Relaxed point defects in CuZn2AlTe4 (I-42m)

Each is one defect in a periodic cell, named by the atoms that it adds and removes. Nearby atoms may have rearranged, and its site needn't be the most stable one. Unless it was free, the lattice is the bulk crystal's, which may come from another functional.

Li in place of one Zn atom (Al16Cu16LiTe64Zn31, charge -1), relaxed in r2SCAN:
128
Lattice="0 -12.1553 -12.1183 -12.1553 0 -12.1183 12.1553 0 -12.1183" pbc="T T T"
Zn -3.03 -12.14 -33.29
Li -0.007 -9.122 -33.317
Te -1.557 -10.632 -31.76
Al -0.044 -12.154 -30.311
Cu -3.038 -9.132 -30.294
Te -4.542 -10.616 -28.805
Te 1.53 -10.624 -28.822
Te -1.535 -7.615 -28.822
Zn 3.022 -12.153 -27.277
Zn -6.079 -9.124 -27.269
Zn -0.002 -9.12 -27.286
Zn -3.029 -6.087 -27.276
Te -7.567 -10.657 -25.728
Te -1.5 -10.658 -25.723
Te 4.574 -10.662 -25.724
Te -4.581 -7.574 -25.722
Te 1.495 -7.577 -25.724
Te -1.501 -4.578 -25.72
Cu 6.08 -12.15 -24.239
Al -9.126 -9.155 -24.222
Al -3.043 -9.12 -24.24
Al 3.04 -9.114 -24.24
Cu -0.001 -6.077 -24.243
Al -3.035 -3.034 -24.23
Te -10.656 -10.661 -22.773
Te 1.499 -10.659 -22.751
Te 7.582 -10.659 -22.754
Te -7.588 -7.575 -22.752
Te -1.502 -7.575 -22.751
Te -4.585 -4.58 -22.754
Te 1.493 -4.575 -22.751
Te -1.504 -1.486 -22.752
Te -4.587 -10.655 -22.748
Te 4.581 -7.577 -22.749
Zn -9.143 -12.137 -21.251
Zn -6.102 -9.116 -21.208
Zn -0.002 -9.117 -21.208
Zn 6.097 -9.119 -21.209
Zn -9.134 -6.098 -21.167
Zn -3.048 -6.077 -21.205
Zn 3.039 -6.071 -21.211
Zn -6.081 -3.04 -21.203
Zn -0.002 -3.019 -21.208
Te -7.636 -10.617 -19.661
Te -1.546 -10.616 -19.659
Te 4.539 -10.611 -19.659
Te -4.545 -7.622 -19.659
Te 1.54 -7.617 -19.659
Te 7.631 -7.618 -19.661
Te -7.615 -4.532 -19.66
Te -1.544 -4.533 -19.663
Te 4.534 -4.533 -19.657
Te -4.547 -1.548 -19.66
Te 1.539 -1.532 -19.66
Te -10.607 -7.609 -19.643
Al -6.087 -12.15 -18.188
Cu -9.121 -9.104 -18.176
Cu -3.043 -9.116 -18.178
Cu 3.039 -9.117 -18.177
Al -12.116 -6.085 -18.193
Al -6.084 -6.077 -18.175
Al -0.005 -6.075 -18.175
Al 6.083 -6.085 -18.188
Cu -3.044 -3.038 -18.181
Cu 3.03 -3.033 -18.185
Al -6.076 -0.002 -18.175
Te -4.543 -10.616 -16.693
Te 1.537 -10.613 -16.687
Te -7.618 -7.619 -16.687
Te -1.543 -7.618 -16.688
Te 4.539 -7.617 -16.692
Te -10.615 -4.524 -16.683
Te -4.54 -4.537 -16.691
Te 1.541 -4.538 -16.688
Te 7.618 -4.54 -16.692
Te -1.543 -1.558 -16.681
Te -7.621 -1.54 -16.691
Te 4.534 -1.54 -16.693
Zn -6.083 -9.114 -15.153
Zn -9.118 -6.073 -15.154
Zn 6.075 -3.041 -15.151
Zn -3.042 -0.007 -15.154
Zn -3.037 -12.145 -15.142
Zn -0.004 -9.115 -15.13
Zn -3.046 -6.077 -15.143
Zn 3.031 -6.09 -15.142
Zn -12.152 -3.04 -15.15
Zn -6.08 -3.038 -15.148
Zn -0.008 -3.042 -15.145
Zn -9.115 0 -15.143
Te -1.509 -10.651 -13.593
Te -4.598 -7.577 -13.612
Te 1.501 -7.581 -13.591
Te -7.577 -4.58 -13.599
Te -1.501 -4.578 -13.603
Te 4.576 -4.582 -13.6
Te -10.661 -1.501 -13.606
Te -4.584 -1.497 -13.598
Te 1.496 -1.502 -13.599
Te 7.573 -1.499 -13.602
Cu 0.009 -12.154 -12.13
Al -3.037 -9.078 -12.106
Cu -6.077 -6.075 -12.12
Cu -0.016 -6.081 -12.125
Cu 6.07 -6.086 -12.118
Al -9.117 -3.034 -12.121
Al -3.043 -3.043 -12.119
Al 3.031 -3.046 -12.11
Cu -6.083 -0.001 -12.121
Cu -0.003 -0.002 -12.123
Te -1.506 -7.575 -10.654
Te -4.586 -4.574 -10.63
Te 1.499 -4.593 -10.632
Te -7.575 -1.503 -10.632
Te -1.497 -1.504 -10.631
Te 4.581 -1.499 -10.635
Zn -3.017 -6.096 -9.132
Zn -0.002 -3.06 -9.089
Zn -6.081 -3.039 -9.096
Zn -3.044 -0.007 -9.094
Zn 3.044 -0.002 -9.086
Te -1.543 -4.547 -7.541
Te -4.539 -1.545 -7.539
Te 1.539 -1.544 -7.542
Cu -3.033 -3.046 -6.066
Cu 3.04 -3.04 -6.062
Al 0.001 -0.002 -6.056
Te -1.545 -1.54 -4.571

Ag in place of one Zn atom (AgAl6Cu6Te24Zn11, charge -1), loosely relaxed in r2SCAN:
48
Lattice="3.0388 -9.1165 -6.0591 3.0388 9.1165 -6.0591 9.1165 -3.0388 6.0591" pbc="T T T"
Zn 6.08 -3.046 -9.087
Ag 6.074 3.029 -9.08
Te 4.544 -4.539 -7.54
Te 7.612 -1.537 -7.547
Te 4.466 1.482 -7.47
Al 6.086 -6.116 -6.07
Cu 9.114 -3.032 -6.058
Al 6.043 -0.015 -6.059
Te 4.577 -7.678 -4.655
Te 7.604 -4.531 -4.587
Te 13.696 -4.537 -4.572
Te 4.541 -1.577 -4.563
Te 10.618 -1.537 -4.578
Te 7.623 1.526 -4.589
Te 4.547 4.548 -4.587
Zn 6.062 -9.109 -3.065
Zn 6.097 3.042 -3.058
Zn 9.09 -6.075 -3.044
Zn 6.076 -3.05 -2.982
Zn 12.151 -3.038 -3.008
Zn 3.048 -0.022 -3.035
Zn 9.13 0.01 -3.032
Te 10.643 -10.652 -1.47
Te 7.545 -7.572 -1.51
Te 10.628 -4.579 -1.505
Te 1.509 -1.526 -1.497
Te 7.599 -1.478 -1.481
Te 4.611 1.499 -1.52
Te 10.665 1.502 -1.477
Te 7.577 4.578 -1.484
Te 4.645 -4.549 -1.411
Al 9.094 -9.08 -0.009
Cu 6.11 -6.077 0.034
Cu 12.145 -6.055 -0.028
Al 3.086 -3.035 -0.004
Al 9.116 -3.038 0.003
Cu 6.085 0.007 -0.003
Cu 12.134 -0.007 0.036
Al 9.125 3.041 -0.002
Te 10.609 -7.528 1.407
Te 7.584 -4.565 1.508
Te 4.599 -1.484 1.498
Te 10.641 -1.503 1.511
Te 7.577 1.503 1.483
Zn 9.135 -6.096 3.001
Zn 6.082 -3.029 3.03
Zn 9.104 0 3.051
Cu 9.121 -3.071 6.03

Ag in place of one Zn atom (AgAl6Cu6Te24Zn11, charge +1), relaxed in r2SCAN:
48
Lattice="3.0388 -9.1165 -6.0591 3.0388 9.1165 -6.0591 9.1165 -3.0388 6.0591" pbc="T T T"
Zn 6.08 -3.039 -9.082
Zn 9.087 0.025 -9.088
Ag 6.071 3.025 -9.097
Te 4.541 -4.527 -7.552
Te 7.61 -1.53 -7.546
Te 4.482 1.494 -7.489
Al 6.086 -6.092 -6.058
Cu 9.11 -3.031 -6.066
Al 12.13 0.022 -6.054
Al 6.048 -0.011 -6.021
Cu 9.124 3.043 -6.031
Al 6.119 6.08 -6.008
Te 4.551 -7.691 -4.674
Te 7.616 -4.519 -4.581
Te 13.707 -4.524 -4.571
Te 4.529 -1.586 -4.559
Te 10.606 -1.544 -4.578
Te 7.629 1.539 -4.569
Te 4.536 4.53 -4.576
Zn 9.1 -6.079 -3.041
Zn 6.088 -3.044 -2.975
Zn 12.151 -3.038 -3
Zn 3.056 -0.016 -3.022
Zn 9.128 0.001 -3.012
Zn 6.082 3.04 -3.024
Zn 12.178 3.014 -3.013
Zn 9.113 6.083 -3.015
Te 10.644 -10.656 -1.484
Te 7.543 -7.55 -1.504
Te 10.629 -4.576 -1.506
Te 1.527 -1.526 -1.488
Te 7.598 -1.484 -1.471
Te 4.607 1.491 -1.5
Te 10.67 1.493 -1.476
Te 7.574 4.584 -1.484
Te 4.627 -4.543 -1.431
Cu 12.143 -6.055 -0.04
Al 9.12 -3.041 0.038
Cu 6.082 -0.005 -0.004
Cu 12.134 -0.019 0.034
Al 9.122 3.046 0.019
Te 10.635 -7.511 1.399
Te 7.573 -4.592 1.508
Te 4.602 -1.458 1.513
Te 10.656 -1.496 1.523
Te 7.573 1.492 1.483
Zn 9.102 0.007 3.058
Cu 9.112 -3.082 6.011

Ag in place of one Zn atom (AgAl6Cu6Te24Zn11, atomic moments summing to 0.7 μB), relaxed in r2SCAN:
48
Lattice="3.0388 -9.1165 -6.0591 3.0388 9.1165 -6.0591 9.1165 -3.0388 6.0591" pbc="T T T"
Zn 6.08 -3.042 -9.089
Ag 6.076 3.023 -9.09
Te 4.542 -4.533 -7.551
Te 7.61 -1.536 -7.548
Te 4.474 1.486 -7.481
Al 6.087 -6.102 -6.071
Cu 9.113 -3.032 -6.065
Al 6.046 -0.015 -6.043
Cu 9.137 3.04 -6.033
Te 4.566 -7.686 -4.672
Te 7.609 -4.526 -4.588
Te 13.699 -4.531 -4.574
Te 4.534 -1.581 -4.562
Te 10.611 -1.543 -4.578
Te 7.624 1.534 -4.582
Te 4.54 4.535 -4.581
Zn 6.056 -9.106 -3.05
Zn 9.095 -6.078 -3.049
Zn 6.087 -3.045 -2.983
Zn 12.151 -3.04 -3.005
Zn 3.051 -0.017 -3.033
Zn 9.13 0.007 -3.026
Zn 6.09 3.041 -3.043
Te 10.645 -10.655 -1.482
Te 7.545 -7.563 -1.511
Te 10.626 -4.579 -1.508
Te 1.524 -1.524 -1.492
Te 7.602 -1.481 -1.479
Te 4.606 1.494 -1.513
Te 10.668 1.498 -1.479
Te 7.576 4.582 -1.488
Te 4.636 -4.544 -1.426
Al 9.093 -9.092 -0.003
Cu 12.145 -6.057 -0.038
Al 3.081 -3.04 0.026
Al 9.118 -3.039 0.016
Cu 6.087 0.004 -0.011
Cu 12.133 -0.013 0.031
Al 9.123 3.044 0.003
Te 10.626 -7.52 1.402
Te 7.581 -4.58 1.505
Te 4.603 -1.469 1.497
Te 10.646 -1.5 1.513
Te 7.576 1.499 1.478
Zn 9.142 -6.094 3.027
Zn 6.078 -3.031 3.031
Zn 9.103 0.005 3.047
Cu 9.116 -3.077 6.017

Ag in place of one Zn atom (AgAl6Cu6Te24Zn11, charge -3), relaxed in r2SCAN:
48
Lattice="3.0388 -9.1165 -6.0591 3.0388 9.1165 -6.0591 9.1165 -3.0388 6.0591" pbc="T T T"
Cu 6.054 -0.106 -12.023
Zn 6.038 -2.896 -9.154
Ag 6.087 3.053 -9.06
Te 4.594 -4.491 -7.514
Te 7.638 -1.534 -7.527
Te 4.482 1.5 -7.447
Cu 3.072 -2.975 -6.073
Al 6.087 0.016 -6.073
Al 6.061 -6.077 -6.022
Cu 9.122 -3.023 -6.049
Cu 3.033 3.022 -6.003
Cu 9.147 3.074 -5.982
Te 13.6 -4.648 -4.653
Te 4.586 -7.681 -4.614
Te 10.67 -1.566 -4.578
Te 7.636 1.541 -4.574
Te 4.532 4.597 -4.595
Te 7.639 -4.537 -4.543
Te 4.58 -1.534 -4.53
Zn 12.329 -3.086 -3.079
Zn 6.099 -9.113 -3.044
Zn 6.123 -3.035 -2.964
Zn 3.042 0.012 -3.008
Zn 9.261 0.034 -3.033
Zn 12.186 2.989 -3.022
Zn 6.117 3.166 -3.048
Zn 9.107 -6.074 -2.93
Te 10.68 -4.521 -1.478
Te 1.523 -1.503 -1.475
Te 7.672 -1.491 -1.469
Te 10.743 1.492 -1.452
Te 4.557 1.595 -1.517
Te 7.587 4.652 -1.48
Te 10.68 -10.686 -1.414
Te 7.532 -7.564 -1.44
Te 4.656 -4.51 -1.39
Al 7.996 1.896 -1.08
Cu 6.257 0.213 -0.059
Al 9.126 -9.093 0.008
Al 9.144 -3.051 0.042
Al 3.095 -2.992 0.033
Te 10.641 -7.506 1.4
Te 4.656 -1.398 1.438
Te 7.601 -4.545 1.563
Te 10.631 -1.473 1.552
Te 7.616 1.567 1.677
Zn 6.045 -2.976 3.047
Zn 9.092 0.02 3.144

Hg in place of one Al atom (Al5Cu6HgTe24Zn12, charge -1), loosely relaxed in r2SCAN:
48
Lattice="3.0388 -9.1165 -6.0591 3.0388 9.1165 -6.0591 9.1165 -3.0388 6.0591" pbc="T T T"
Zn 6.117 -3.056 -9.122
Zn 6.031 3.036 -9.108
Te 7.711 -1.639 -7.652
Te 4.54 -4.527 -7.554
Te 4.434 1.623 -7.636
Al 6.07 -6.08 -6.065
Cu 9.108 -3.068 -6.07
Al 12.117 -0.008 -6.066
Al 6.083 6.047 -6.055
Cu 15.173 -3.035 -6.03
Hg 6.085 -0.004 -6.04
Te 4.537 -7.615 -4.572
Te 7.6 -4.534 -4.572
Te 13.687 -4.542 -4.557
Te 10.567 -1.542 -4.602
Te 4.561 4.493 -4.58
Te 4.424 -1.654 -4.476
Te 7.728 1.637 -4.465
Zn 6.092 -9.159 -3.064
Zn 12.14 -2.997 -3.059
Zn 9.107 -6.072 -3.033
Zn 6.027 -3.064 -2.997
Zn 3.025 -0.048 -3
Zn 9.135 0.025 -3.014
Zn 6.124 3.043 -2.997
Te 10.65 -10.654 -1.478
Te 7.56 -7.58 -1.505
Te 4.567 -4.637 -1.462
Te 10.663 -4.567 -1.504
Te 7.59 -1.507 -1.499
Te 4.576 1.502 -1.488
Te 10.67 1.512 -1.457
Te 7.604 4.592 -1.457
Te 1.471 -1.512 -1.436
Cu 6.121 -6.069 0.029
Cu 12.122 -6.097 -0.011
Al 9.139 -3.023 -0.007
Cu 6.101 0.007 -0.028
Cu 12.15 0.009 0
Al 9.129 3.044 0.006
Te 4.615 -1.506 1.441
Te 10.619 -7.576 1.453
Te 7.608 -4.553 1.487
Te 10.676 -1.5 1.496
Te 7.576 1.498 1.482
Zn 9.121 -6.077 3.034
Zn 6.081 -3.034 3.024
Zn 9.123 -0.005 3.031

Hg in place of one Al atom (Al5Cu6HgTe24Zn12, charge +1), loosely relaxed in r2SCAN:
48
Lattice="3.0388 -9.1165 -6.0591 3.0388 9.1165 -6.0591 9.1165 -3.0388 6.0591" pbc="T T T"
Zn 6.096 -3.073 -9.118
Te 7.696 -1.625 -7.675
Te 4.456 1.617 -7.663
Te 4.535 -4.528 -7.56
Al 6.07 -6.077 -6.056
Cu 9.092 -3.052 -6.094
Al 12.124 -0.006 -6.058
Cu 15.173 -3.036 -6.048
Hg 6.088 -0.007 -5.978
Al 6.087 6.056 -6.038
Te 4.529 -7.624 -4.586
Te 7.609 -4.517 -4.583
Te 13.702 -4.524 -4.558
Te 10.556 -1.544 -4.606
Te 4.556 4.482 -4.588
Te 4.413 -1.659 -4.49
Te 7.747 1.652 -4.469
Zn 6.096 -9.141 -3.068
Zn 3.019 -6.065 -3.058
Zn 9.108 -6.075 -3.034
Zn 6.039 -3.061 -2.989
Zn 12.121 -3.016 -3.047
Zn 3.023 -0.041 -2.983
Zn 9.13 0.005 -2.987
Zn 6.103 3.036 -2.983
Zn 12.164 3.039 -3.018
Te 10.656 -10.655 -1.486
Te 7.56 -7.573 -1.511
Te 4.578 -4.626 -1.469
Te 10.654 -4.575 -1.505
Te 7.584 -1.509 -1.494
Te 4.58 1.496 -1.492
Te 10.675 1.505 -1.462
Te 7.597 4.595 -1.467
Te 1.474 -1.511 -1.443
Cu 6.119 -6.069 0.012
Cu 12.118 -6.102 -0.021
Al 9.139 -3.028 0.019
Cu 6.094 0.001 -0.033
Cu 12.161 -0.015 -0.018
Al 9.126 3.046 0.045
Te 4.626 -1.499 1.447
Te 10.627 -7.564 1.453
Te 7.596 -4.568 1.489
Te 10.688 -1.494 1.496
Te 7.567 1.485 1.478
Zn 6.085 -3.03 3.029
Zn 9.119 -0.001 3.035

Hg in place of one Al atom (Al5Cu6HgTe24Zn12, atomic moments summing to 0.8 μB), loosely relaxed in r2SCAN:
48
Lattice="3.0388 -9.1165 -6.0591 3.0388 9.1165 -6.0591 9.1165 -3.0388 6.0591" pbc="T T T"
Zn 6.102 -3.067 -9.125
Te 7.696 -1.626 -7.671
Te 4.447 1.619 -7.661
Te 4.535 -4.526 -7.56
Al 6.067 -6.078 -6.067
Cu 9.092 -3.056 -6.091
Al 12.119 -0.006 -6.071
Al 6.084 6.054 -6.052
Cu 15.172 -3.035 -6.043
Hg 6.084 -0.004 -5.998
Te 4.531 -7.618 -4.582
Te 7.601 -4.525 -4.582
Te 13.692 -4.532 -4.561
Te 10.559 -1.54 -4.61
Te 4.558 4.487 -4.588
Te 4.415 -1.657 -4.484
Te 7.74 1.646 -4.469
Zn 6.093 -9.147 -3.073
Zn 3.007 -6.064 -3.063
Zn 12.123 -3.008 -3.059
Zn 9.106 -6.072 -3.037
Zn 6.031 -3.062 -2.996
Zn 3.022 -0.045 -2.993
Zn 9.127 0.01 -3
Zn 6.108 3.034 -2.992
Te 10.652 -10.654 -1.485
Te 7.558 -7.575 -1.513
Te 4.57 -4.63 -1.468
Te 10.656 -4.572 -1.508
Te 7.582 -1.51 -1.498
Te 4.575 1.496 -1.491
Te 10.671 1.508 -1.464
Te 7.595 4.594 -1.468
Te 1.47 -1.51 -1.443
Cu 6.12 -6.067 0.015
Cu 12.117 -6.098 -0.02
Al 9.136 -3.027 0
Cu 6.096 0.004 -0.032
Cu 12.157 -0.008 -0.015
Al 9.124 3.045 0.024
Te 10.618 -7.569 1.447
Te 4.619 -1.504 1.442
Te 7.6 -4.56 1.485
Te 10.678 -1.499 1.493
Te 7.569 1.492 1.478
Zn 9.123 -6.075 3.032
Zn 6.083 -3.032 3.024
Zn 9.119 -0.002 3.03

Mn in place of one Al atom (Al5Cu6MnTe24Zn12, charge +4, atomic moments summing to 3.8 μB), relaxed in r2SCAN:
48
Lattice="3.0388 -9.1165 -6.0591 3.0388 9.1165 -6.0591 9.1165 -3.0388 6.0591" pbc="T T T"
Zn 6.096 -3.048 -9.081
Te 7.663 -1.583 -7.569
Te 4.508 1.589 -7.578
Te 4.544 -4.538 -7.547
Cu 9.127 -3.055 -6.067
Mn 6.071 -0.001 -6.062
Cu 9.105 3.031 -6.067
Al 6.084 -6.091 -6.03
Al 12.161 0.01 -6.041
Al 6.076 6.072 -6.036
Te 4.517 -7.645 -4.576
Te 7.642 -4.53 -4.579
Te 13.713 -4.521 -4.57
Te 4.505 -1.586 -4.567
Te 10.597 -1.543 -4.588
Te 7.647 1.579 -4.554
Te 4.517 4.506 -4.589
Zn 6.095 -9.124 -3.028
Zn 3.044 -6.065 -3.038
Zn 9.13 -6.085 -3.024
Zn 6.083 -3.055 -3.023
Zn 12.146 -3.026 -3.025
Zn 3.031 -0.019 -3.021
Zn 9.112 -0.008 -3.017
Zn 6.073 3.046 -3.004
Zn 12.155 3.036 -3.016
Te 10.664 -10.666 -1.485
Te 7.571 -7.573 -1.49
Te 4.583 -4.587 -1.487
Te 10.665 -4.575 -1.489
Te 1.48 -1.499 -1.483
Te 7.56 -1.498 -1.491
Te 4.581 1.483 -1.493
Te 10.655 1.485 -1.494
Te 7.575 4.588 -1.491
Cu 12.146 -6.093 -0.026
Al 9.102 -3.045 0.016
Cu 6.072 -0.005 -0.013
Cu 12.131 -0.006 -0.012
Al 9.123 3.041 0.028
Cu 12.147 6.067 -0.005
Te 10.676 -7.547 1.486
Te 7.551 -4.609 1.491
Te 4.601 -1.484 1.471
Te 10.663 -1.498 1.48
Te 7.563 1.476 1.476
Zn 6.082 -3.036 3.035
Zn 9.121 -0.005 3.039

Mn in place of one Al atom (Al5Cu6MnTe24Zn12, charge +2, atomic moments summing to 3.7 μB), relaxed in r2SCAN:
48
Lattice="3.0388 -9.1165 -6.0591 3.0388 9.1165 -6.0591 9.1165 -3.0388 6.0591" pbc="T T T"
Zn 6.083 -3.061 -9.077
Zn 9.121 -0.024 -9.07
Zn 6.075 3.039 -9.084
Te 7.639 -1.595 -7.573
Te 4.498 1.567 -7.585
Te 4.531 -4.553 -7.545
Cu 9.111 -3.062 -6.075
Al 6.078 -6.097 -6.039
Mn 6.077 0.001 -6.043
Al 12.15 -0.02 -6.038
Al 6.073 6.086 -6.037
Te 4.525 -7.645 -4.566
Te 7.626 -4.542 -4.571
Te 13.711 -4.528 -4.563
Te 4.487 -1.602 -4.564
Te 10.584 -1.559 -4.585
Te 7.656 1.597 -4.561
Te 4.529 4.514 -4.59
Zn 9.122 -6.093 -3.024
Zn 6.074 -3.042 -3.022
Zn 12.139 -3.037 -3.016
Zn 3.039 -0.02 -3.03
Zn 9.128 0.033 -3.035
Zn 6.096 3.053 -3.015
Te 10.664 -10.667 -1.489
Te 7.573 -7.581 -1.48
Te 4.577 -4.586 -1.481
Te 10.651 -4.592 -1.486
Te 1.486 -1.494 -1.491
Te 7.579 -1.48 -1.508
Te 4.588 1.491 -1.504
Te 10.662 1.512 -1.487
Te 7.588 4.587 -1.482
Cu 6.09 -6.067 -0.004
Cu 12.139 -6.099 0.002
Al 9.118 -3.026 0.008
Cu 6.078 -0.005 -0.021
Cu 12.144 0.002 -0.024
Al 9.122 3.043 0.035
Cu 12.149 6.065 0.002
Te 10.656 -7.575 1.479
Te 7.577 -4.571 1.477
Te 4.601 -1.483 1.478
Te 10.676 -1.486 1.474
Te 7.567 1.476 1.477
Zn 9.117 -6.071 3.029
Zn 6.084 -3.035 3.032
Zn 9.117 -0.009 3.034

Mn in place of one Al atom (Al5Cu6MnTe24Zn12, atomic moments summing to 3.7 μB), loosely relaxed in r2SCAN:
48
Lattice="3.0388 -9.1165 -6.0591 3.0388 9.1165 -6.0591 9.1165 -3.0388 6.0591" pbc="T T T"
Zn 6.092 -3.058 -9.09
Zn 9.122 -0.029 -9.094
Zn 6.063 3.04 -9.097
Te 7.646 -1.581 -7.597
Te 4.503 1.569 -7.604
Te 4.531 -4.54 -7.549
Al 6.073 -6.086 -6.061
Cu 9.108 -3.047 -6.071
Mn 6.076 0 -6.051
Al 12.142 -0.004 -6.059
Al 6.081 6.065 -6.05
Cu 15.186 -3.043 -6.046
Te 4.537 -7.625 -4.575
Te 7.612 -4.535 -4.576
Te 13.696 -4.536 -4.562
Te 10.587 -1.538 -4.588
Te 4.545 4.509 -4.578
Te 4.49 -1.587 -4.544
Te 7.665 1.582 -4.536
Zn 9.116 -6.082 -3.033
Zn 6.045 -3.042 -3.019
Zn 12.137 -3.022 -3.03
Zn 3.04 -0.035 -3.017
Zn 9.115 0.022 -3.018
Zn 6.104 3.029 -3.012
Te 10.657 -10.661 -1.481
Te 7.57 -7.574 -1.495
Te 4.58 -4.599 -1.476
Te 10.655 -4.583 -1.491
Te 1.487 -1.504 -1.464
Te 7.584 -1.504 -1.493
Te 4.58 1.496 -1.489
Te 10.665 1.504 -1.475
Te 7.588 4.587 -1.476
Cu 6.094 -6.075 0.016
Cu 12.138 -6.092 0.007
Al 9.121 -3.038 0.003
Cu 6.088 -0.002 -0.022
Cu 12.157 -0.008 -0.012
Al 9.123 3.043 0.022
Te 10.642 -7.574 1.476
Te 7.585 -4.574 1.49
Te 4.602 -1.496 1.467
Te 10.668 -1.503 1.486
Te 7.574 1.487 1.478
Zn 9.124 -6.075 3.034
Zn 6.082 -3.032 3.027
Zn 9.119 -0.009 3.031

Mn in place of one Al atom (Al5Cu6MnTe24Zn12, charge -2, atomic moments summing to 3.8 μB), relaxed in r2SCAN:
48
Lattice="3.0388 -9.1165 -6.0591 3.0388 9.1165 -6.0591 9.1165 -3.0388 6.0591" pbc="T T T"
Zn 6.16 -3.035 -9.078
Zn 9.091 -0.074 -9.095
Zn 5.995 3.001 -9.073
Te 7.637 -1.563 -7.553
Te 4.545 -4.536 -7.549
Te 4.491 1.555 -7.54
Al 6.078 -6.092 -6.063
Cu 9.108 -3.045 -6.085
Mn 6.076 0.004 -6.063
Al 12.123 0.005 -6.059
Al 6.082 6.038 -6.051
Cu 15.173 -3.039 -6.022
Cu 9.14 3.037 -6.031
Te 4.537 -7.606 -4.572
Te 7.605 -4.531 -4.581
Te 4.517 -1.566 -4.581
Te 10.583 -1.533 -4.6
Te 7.658 1.561 -4.568
Te 4.56 4.504 -4.576
Te 13.685 -4.541 -4.542
Zn 9.1 -6.065 -3.034
Zn 5.982 -3.04 -3.034
Zn 12.153 -2.956 -3.024
Zn 3.059 -0.094 -3.036
Zn 9.101 0.049 -3.046
Zn 6.151 3.006 -3.04
Zn 12.165 3.033 -3.019
Te 10.648 -10.653 -1.473
Te 7.563 -7.584 -1.506
Te 4.56 -4.625 -1.467
Te 10.66 -4.569 -1.499
Te 7.59 -1.513 -1.499
Te 4.579 1.501 -1.492
Te 10.66 1.505 -1.464
Te 7.595 4.587 -1.469
Te 1.481 -1.511 -1.434
Cu 12.149 -6.077 0.005
Al 9.132 -3.024 -0.007
Cu 6.102 0.004 -0.027
Cu 12.154 0.002 -0.005
Al 9.133 3.053 0.01
Te 4.605 -1.503 1.447
Te 10.639 -7.569 1.459
Te 7.602 -4.567 1.489
Te 10.674 -1.508 1.497
Te 7.58 1.498 1.485
Zn 6.077 -3.037 3.022
Zn 9.133 -0.011 3.032

Mn in place of one Al atom (Al5Cu6MnTe24Zn12, charge -4, atomic moments summing to 3 μB), relaxed in r2SCAN:
48
Lattice="3.0388 -9.1165 -6.0591 3.0388 9.1165 -6.0591 9.1165 -3.0388 6.0591" pbc="T T T"
Cu 6.066 -0.013 -12.076
Zn 6.157 -3.032 -9.103
Zn 9.088 -0.039 -9.087
Zn 5.989 3.023 -9.146
Te 4.539 -4.527 -7.57
Te 7.608 -1.528 -7.55
Te 4.578 1.517 -7.566
Al 12.022 -0.159 -6.188
Al 6.066 -6.071 -6.083
Cu 9.101 -2.974 -6.069
Cu 3.146 3.062 -6.148
Mn 6.087 -0.004 -5.997
Cu 9.134 3.044 -6.013
Te 4.546 -7.604 -4.593
Te 7.581 -4.483 -4.621
Te 4.517 -1.572 -4.572
Te 4.598 4.505 -4.576
Te 13.667 -4.515 -4.51
Te 7.677 1.55 -4.514
Te 10.468 -1.531 -4.432
Zn 9.055 -6.028 -3.063
Zn 5.963 -3.069 -3.042
Zn 12.122 -2.947 -2.996
Zn 3.027 -0.108 -3.05
Zn 6.161 3.018 -3.032
Zn 9.038 0.015 -2.928
Te 10.838 -10.693 -1.581
Te 7.509 -7.5 -1.536
Te 4.541 -4.66 -1.452
Te 10.662 -4.593 -1.475
Te 4.568 1.5 -1.484
Te 1.472 -1.518 -1.416
Te 7.501 -1.539 -1.423
Te 10.668 1.523 -1.432
Te 7.599 4.636 -1.433
Cu 12.129 -6.11 0.037
Al 3.067 -3.062 -0.004
Al 9.15 -3.019 -0.015
Cu 6.062 0.014 0.039
Al 9.125 3.064 0.027
Te 10.556 -7.627 1.4
Te 10.798 -1.508 1.386
Te 7.608 -4.558 1.473
Te 4.61 -1.504 1.519
Te 7.588 1.511 1.518
Zn 9.235 -0.056 2.919
Zn 9.139 -6.094 3.002
Zn 6.136 -3.015 3.042

Mn in place of one Al atom (Al5Cu6MnTe24Zn12, charge -3, atomic moments summing to 3.4 μB), relaxed in r2SCAN:
48
Lattice="3.0388 -9.1165 -6.0591 3.0388 9.1165 -6.0591 9.1165 -3.0388 6.0591" pbc="T T T"
Cu 6.058 0.021 -12.077
Zn 6.162 -3.039 -9.096
Zn 9.061 -0.118 -9.118
Zn 5.968 2.992 -9.086
Te 4.548 -4.543 -7.558
Te 7.603 -1.557 -7.536
Te 4.508 1.523 -7.529
Al 6.072 -6.088 -6.054
Cu 3.047 -3.027 -6.061
Cu 9.101 -3.028 -6.093
Cu 3.055 3.03 -6.076
Al 6.1 6.045 -6.053
Mn 6.079 -0.001 -6.038
Te 4.538 -7.593 -4.561
Te 7.607 -4.525 -4.579
Te 4.529 -1.56 -4.574
Te 10.585 -1.513 -4.606
Te 7.661 1.557 -4.565
Te 4.579 4.502 -4.582
Te 13.688 -4.528 -4.538
Zn 9.097 0.04 -3.05
Zn 9.093 -6.065 -3.039
Zn 5.978 -3.052 -3.034
Zn 12.146 -2.951 -3.034
Zn 3.047 -0.108 -3.036
Zn 6.153 3.005 -3.044
Zn 12.159 3.02 -3.016
Te 10.657 -10.644 -1.481
Te 7.552 -7.598 -1.523
Te 4.557 -4.64 -1.463
Te 10.649 -4.564 -1.495
Te 7.588 -1.518 -1.491
Te 4.567 1.507 -1.492
Te 10.66 1.49 -1.452
Te 7.588 4.598 -1.461
Te 1.468 -1.513 -1.418
Al 9.093 -9.093 -0.008
Cu 6.113 -6.087 0.027
Al 9.127 -3.025 0.006
Cu 6.104 0.016 -0.027
Al 9.141 3.062 0.006
Te 10.645 -7.546 1.458
Te 7.604 -4.572 1.503
Te 4.629 -1.504 1.455
Te 10.679 -1.509 1.5
Te 7.584 1.508 1.485
Zn 6.08 -3.037 3.019
Zn 9.138 -0.008 3.012
